Relaxed structures: P63mc Ru7B3(0001) on Fm-3m Au(111)

1 cell of Ru7B3(0001) on 7 of Au(111), with [2-1-10] along [2-31]; the film is strained by +3.2% and +3.2% in the plane and −2.4% along its normal. The learned potential PET-MAD placed the film on the substrate, for up to three pairs of terminations. DFT then relaxed up to 6 Å on each side of the interface, with the rest of the substrate held and the rest of the film rigid, and the same atoms of each slab alone.

The interface (35 Au, 15 B and 35 Ru atoms), relaxed in r2SCAN+rVV10:
85
Lattice="-1.4537 7.5535 0 -5.8147 -5.0357 0 0 0 35.84" pbc="T T F"
Au -5.813 -3.36 7.131
Au -4.359 -0.842 7.131
Au -1.452 -0.842 7.131
Au -5.813 1.676 7.131
Au -2.906 1.676 7.131
Au -4.359 4.194 7.131
Au -1.452 4.194 7.131
Au -4.361 -2.522 9.559
Au -5.814 -0.004 9.559
Au -2.907 -0.004 9.559
Au -4.361 2.514 9.559
Au -1.454 2.514 9.559
Au -2.907 5.032 9.559
Au -1.453 7.55 9.559
Au -5.815 -1.679 11.93
Au -2.907 -1.679 11.93
Au -4.361 0.839 11.93
Au -1.454 0.839 11.93
Au -5.815 3.357 11.93
Au -2.907 3.357 11.93
Au -1.454 5.875 11.93
Au -5.771 -3.219 14.208
Au -5.946 1.644 14.207
Au -4.261 4.099 14.208
Au -1.532 -0.888 14.366
Au -4.357 -0.738 14.37
Au -2.815 1.638 14.371
Au -1.45 4.2 14.524
Au -3.929 -2.564 16.485
Au -0.181 0.403 16.484
Au -4.625 2.169 16.486
Au -5.643 -0.413 16.944
Au -1.905 2.578 16.945
Au -2.638 5.398 16.943
Au -2.913 0.002 17.537
Ru -5.475 -2.943 18.686
Ru -6.349 1.772 18.687
Ru -4.179 3.698 18.687
Ru -1.46 4.202 19.124
B -3.733 -2.312 19.741
Ru -1.757 -1.339 19.725
Ru -4.651 -0.324 19.726
B -0.496 0.452 19.741
Ru -2.328 1.678 19.723
B -4.508 1.874 19.743
Ru -5.819 3.36 20.863
Ru -6.105 -2.182 20.995
Ru -6.69 0.853 20.997
Ru -3.209 3.861 20.997
Ru -3.457 -1.566 21.834
Ru -1.283 0.318 21.831
Ru -3.997 1.258 21.832
B -5.38 -0.468 22.096
B -2.087 2.376 22.096
B -2.723 5.657 22.096
Ru -1.459 4.201 23.246
Ru -5.451 -2.935 23.284
Ru -6.365 1.796 23.286
Ru -4.19 3.674 23.285
Ru -1.851 -1.226 24.07
Ru -4.508 -0.297 24.071
Ru -2.378 1.537 24.069
B -3.733 -2.371 24.418
B -0.441 0.484 24.418
B -4.561 1.905 24.418
Ru -6.153 -2.127 25.555
Ru -6.713 0.781 25.555
Ru -5.822 3.364 25.598
Ru -3.136 3.877 25.555
Ru -3.46 -1.579 26.383
Ru -1.269 0.32 26.381
Ru -4.007 1.271 26.384
B -5.383 -0.472 26.616
B -2.085 2.387 26.621
B -2.716 5.652 26.617
Ru -1.454 4.202 27.802
Ru -5.503 -2.875 27.937
Ru -6.39 1.713 27.937
Ru -4.103 3.691 27.938
Ru -1.816 -1.259 28.472
Ru -4.551 -0.315 28.473
Ru -2.364 1.579 28.473
B -3.689 -2.254 28.65
B -0.563 0.455 28.65
B -4.473 1.81 28.65

The strained slab of P63mc Ru7B3(0001) alone (15 B and 35 Ru atoms), relaxed in r2SCAN+rVV10:
50
Lattice="-1.4537 7.5535 0 -5.8147 -5.0357 0 0 0 23.04" pbc="T T F"
Ru -5.437 -2.958 6.57
Ru -6.356 1.823 6.572
Ru -4.22 3.671 6.571
Ru -1.461 4.204 6.938
B -3.699 -2.257 7.498
B -0.564 0.46 7.497
B -4.481 1.816 7.497
Ru -1.771 -1.315 7.601
Ru -4.63 -0.324 7.601
Ru -2.343 1.657 7.602
Ru -5.822 3.364 8.691
Ru -6.104 -2.187 8.816
Ru -6.69 0.858 8.817
Ru -3.219 3.864 8.816
Ru -3.468 -1.589 9.684
Ru -1.259 0.324 9.685
Ru -4.019 1.281 9.685
B -5.376 -0.468 9.889
B -2.094 2.373 9.888
B -2.728 5.664 9.888
Ru -1.461 4.202 11.037
Ru -5.451 -2.94 11.104
Ru -6.365 1.801 11.105
Ru -4.197 3.673 11.105
Ru -1.854 -1.225 11.888
Ru -4.511 -0.297 11.889
Ru -2.381 1.537 11.887
B -3.736 -2.371 12.236
B -0.444 0.484 12.236
B -4.564 1.906 12.236
Ru -6.156 -2.127 13.374
Ru -6.716 0.781 13.374
Ru -5.825 3.364 13.416
Ru -3.139 3.877 13.373
Ru -3.463 -1.579 14.201
Ru -1.272 0.32 14.199
Ru -4.01 1.271 14.202
B -5.386 -0.471 14.434
B -2.088 2.387 14.439
B -2.719 5.652 14.436
Ru -1.457 4.202 15.621
Ru -5.506 -2.874 15.756
Ru -6.393 1.713 15.755
Ru -4.106 3.692 15.757
Ru -1.819 -1.258 16.29
Ru -4.554 -0.314 16.291
Ru -2.367 1.579 16.291
B -3.692 -2.254 16.468
B -0.566 0.456 16.468
B -4.476 1.811 16.468

The interface (35 Au, 15 B and 35 Ru atoms), relaxed in r2SCAN+rVV10:
85
Lattice="-1.4537 7.5535 0 -5.8147 -5.0357 0 0 0 35.84" pbc="T T F"
Au -5.813 -3.36 7.096
Au -4.359 -0.842 7.096
Au -1.452 -0.842 7.096
Au -5.813 1.676 7.096
Au -2.906 1.676 7.096
Au -4.359 4.194 7.096
Au -1.452 4.194 7.096
Au -4.361 -2.522 9.524
Au -5.814 -0.004 9.524
Au -2.907 -0.004 9.524
Au -4.361 2.514 9.524
Au -1.454 2.514 9.524
Au -2.907 5.032 9.524
Au -1.453 7.55 9.524
Au -5.815 -1.679 11.895
Au -2.907 -1.679 11.895
Au -4.361 0.839 11.895
Au -1.454 0.839 11.895
Au -5.815 3.357 11.895
Au -2.907 3.357 11.895
Au -1.454 5.875 11.895
Au -5.773 -3.387 14.23
Au -4.398 -0.856 14.242
Au -1.444 -0.8 14.244
Au -2.94 1.663 14.229
Au -4.322 4.171 14.245
Au -1.441 4.24 14.231
Au -5.81 1.677 14.449
Au -1.449 2.51 16.42
Au -4.198 -2.632 16.59
Au -3.077 -0.082 16.577
Au -2.879 5.221 16.588
Au -5.807 -4.978 16.814
Au -5.861 -0.041 16.817
Au -4.304 2.483 16.812
Ru -5.717 -2.222 18.732
Ru -1.966 1.004 18.73
Ru -2.494 3.693 18.728
B -5.588 -4.411 18.897
B -6.48 -0.124 18.898
B -3.93 1.995 18.895
Ru -4.136 -0.266 19.573
Ru -4.978 4.095 19.58
Ru -2.517 6.209 19.576
Ru -5.816 1.672 19.875
B -4.759 -2.047 20.781
B -2.297 0.095 20.779
Ru -0.368 1.262 20.84
Ru -3.078 2.192 20.839
Ru -0.924 4.071 20.839
B -3.125 4.446 20.784
Ru -2.912 -1.685 21.915
Ru -4.656 0.325 22.013
Ru -5.231 3.351 22.015
Ru -1.751 6.37 22.015
Ru -5.593 -2.204 22.924
Ru -2.017 0.893 22.923
Ru -2.574 3.796 22.926
B -5.616 -4.436 23.126
B -6.445 -0.138 23.127
B -3.938 2.029 23.128
Ru -3.976 -0.457 24.314
Ru -5.818 1.671 24.288
Ru -4.894 4.329 24.317
Ru -2.769 6.172 24.315
Ru -0.368 1.254 25.119
Ru -3.084 2.197 25.121
Ru -0.911 4.077 25.119
B -4.84 -2.059 25.481
B -2.268 0.169 25.481
B -3.077 4.383 25.484
Ru -2.914 -1.687 26.536
Ru -4.811 0.509 26.599
Ru -5.316 3.111 26.596
Ru -1.5 6.422 26.591
Ru -5.639 -2.212 27.426
Ru -2.001 0.942 27.422
Ru -2.539 3.758 27.423
B -5.684 -4.357 27.992
B -6.478 -0.238 27.988
B -3.835 2.052 27.993
Ru -3.879 -0.563 28.671
Ru -5.821 1.665 28.728
Ru -4.851 4.447 28.669
Ru -2.881 6.147 28.664

The strained slab of P63mc Ru7B3(0001) alone (15 B and 35 Ru atoms), relaxed in r2SCAN+rVV10:
50
Lattice="-1.4537 7.5535 0 -5.8147 -5.0357 0 0 0 23.04" pbc="T T F"
B -5.638 -4.422 6.621
Ru -5.73 -2.237 6.583
B -6.455 -0.173 6.62
Ru -1.971 1.02 6.581
B -3.911 2.029 6.621
Ru -2.486 3.688 6.582
Ru -4.179 -0.232 7.296
Ru -4.999 4.028 7.297
Ru -2.467 6.223 7.296
Ru -5.82 1.663 7.613
B -4.757 -2.05 8.516
B -2.298 0.077 8.514
B -3.136 4.438 8.516
Ru -0.363 1.233 8.622
Ru -3.104 2.183 8.621
Ru -0.91 4.086 8.621
Ru -2.914 -1.696 9.64
Ru -4.655 0.317 9.755
Ru -5.237 3.342 9.756
Ru -1.754 6.36 9.756
Ru -5.584 -2.21 10.671
Ru -2.022 0.877 10.672
Ru -2.584 3.799 10.672
B -5.617 -4.448 10.879
B -6.445 -0.142 10.88
B -3.944 2.022 10.881
Ru -5.82 1.663 12.038
Ru -3.979 -0.465 12.064
Ru -4.896 4.321 12.066
Ru -2.772 6.163 12.064
Ru -0.371 1.246 12.869
Ru -3.087 2.189 12.871
Ru -0.913 4.069 12.869
B -4.842 -2.067 13.23
B -2.27 0.161 13.23
B -3.08 4.375 13.233
Ru -2.917 -1.695 14.286
Ru -4.814 0.501 14.349
Ru -5.318 3.103 14.346
Ru -1.502 6.414 14.341
Ru -5.641 -2.22 15.175
Ru -2.003 0.934 15.171
Ru -2.542 3.75 15.173
B -5.686 -4.365 15.741
B -6.481 -0.246 15.738
B -3.837 2.044 15.743
Ru -3.882 -0.571 16.421
Ru -4.853 4.439 16.418
Ru -2.883 6.139 16.413
Ru -5.824 1.657 16.477
